Relaxed crystal structures

Hg2I2ClF (Cm), relaxed in HSE06+D3:
{"group": "Cm", "cell": {"a": 7.027, "b": 4.753, "c": 11.001, "beta": 90.93}, "sites": [["Hg", "2a", 0, 0, 0], ["Hg", "2a", 0.3491, 0, 0.4593], ["I", "2a", 0.0554, 0, 0.3094], ["I", "2a", 0.2876, 0, 0.8554], ["Cl", "2a", 0.6043, 0, 0.6001], ["F", "2a", 0.7597, 0, 0.1013]]}

HgCl (I4/mmm), relaxed in HSE06+D3:
{"group": "I4/mmm", "cell": {"a": 4.443, "c": 10.96}, "sites": [["Hg", "4e", 0, 0, 0.1165], ["Cl", "4e", 0, 0, 0.3382]]}

HgI2 (P42/nmc), relaxed in HSE06+D3:
{"group": "P4_2/nmc", "origin": 1, "cell": {"a": 4.357, "c": 12.193}, "sites": [["Hg", "2a", 0, 0, 0], ["I", "4d", 0, 0.5, 0.1436]]}

HgICl (Pmm2), relaxed in HSE06+D3:
{"group": "Pmm2", "cell": {"a": 4.059, "b": 4.447, "c": 5.522}, "sites": [["Hg", "1a", 0, 0, 0], ["I", "1b", 0, 0.5, 0.295], ["Cl", "1c", 0.5, 0, 0.72]]}

HgICl (I212121), relaxed in HSE06+D3:
{"group": "I2_12_12_1", "cell": {"a": 6.118, "b": 6.251, "c": 10.73}, "sites": [["Hg", "4c", 0, 0.25, 0.1287], ["I", "4a", 0.6985, 0, 0.25], ["Cl", "4b", 0.25, 1.0063, 0]]}

HgI2 (I-42d), relaxed in HSE06+D3:
{"group": "I-42d", "cell": {"a": 6.141, "c": 12.182}, "sites": [["Hg", "4a", 0, 0, 0], ["I", "8d", 0.289, 0.25, 0.125]]}

HgI2 (Cmc21), relaxed in HSE06+D3:
{"group": "Cmc2_1", "cell": {"a": 4.486, "b": 7.411, "c": 13.498}, "sites": [["Hg", "4a", 0, 0.3455, 0], ["I", "4a", 0, 0.0876, 0.1359], ["I", "4a", 0, 0.3954, 0.3649]]}

HgI (R3m), relaxed in HSE06+D3:
{"group": "R3m", "cell": {"a": 4.23, "c": 27.545}, "sites": [["Hg", "3a", 0, 0, 0.0505], ["Hg", "3a", 0, 0, 0.9556], ["I", "3a", 0, 0, 0.2286], ["I", "3a", 0, 0, 0.4444]]}

HgCl (R3m), relaxed in HSE06+D3:
{"group": "R3m", "cell": {"a": 3.847, "c": 25.28}, "sites": [["Hg", "3a", 0, 0, 0.052], ["Hg", "3a", 0, 0, 0.9494], ["Cl", "3a", 0, 0, 0.2239], ["Cl", "3a", 0, 0, 0.4442]]}

HgI (I4/mmm), relaxed in rev-vdW-DF2:
{"group": "I4/mmm", "cell": {"a": 4.918, "c": 11.807}, "sites": [["Hg", "4e", 0, 0, 0.1122], ["I", "4e", 0, 0, 0.3489]]}

HgI (R-3m), relaxed in HSE06+D3:
{"group": "R-3m", "cell": {"a": 6.844, "c": 11.579}, "sites": [["Hg", "6c", 0, 0, 0.1106], ["I", "6c", 0, 0, 0.3387]]}

HgI (R-3m), relaxed in HSE06+D3:
{"group": "R-3m", "cell": {"a": 5.998, "c": 15.961}, "sites": [["Hg", "6c", 0, 0, 0.0809], ["I", "6c", 0, 0, 0.2502]]}

HgIF (I212121), relaxed in HSE06+D3:
{"group": "I2_12_12_1", "cell": {"a": 5.731, "b": 7.226, "c": 8.529}, "sites": [["Hg", "4c", 0, 0.25, 0.1639], ["I", "4a", 0.6764, 0, 0.25], ["F", "4b", 0.25, 0.1008, 0]]}

Hg2I3Cl (C2), relaxed in HSE06+D3:
{"group": "I2", "cell": {"a": 5.078, "b": 6.582, "c": 12.819, "beta": 89.34}, "sites": [["Hg", "4c", 0.7402, 0.25, 0.1327], ["I", "4c", 0.4449, -0.0701, 0.2191], ["I", "2b", 0.5, 0.5218, 0], ["Cl", "2a", 0, 0.0259, 0]]}

HgICl (I-4m2), relaxed in HSE06+D3:
{"group": "I-4m2", "cell": {"a": 6.5, "c": 9.701}, "sites": [["Hg", "2a", 0, 0, 0], ["Hg", "2c", 0, 0.5, 0.25], ["I", "4e", 0, 0, 0.2692], ["Cl", "4f", 0, 0.5, 0.0072]]}
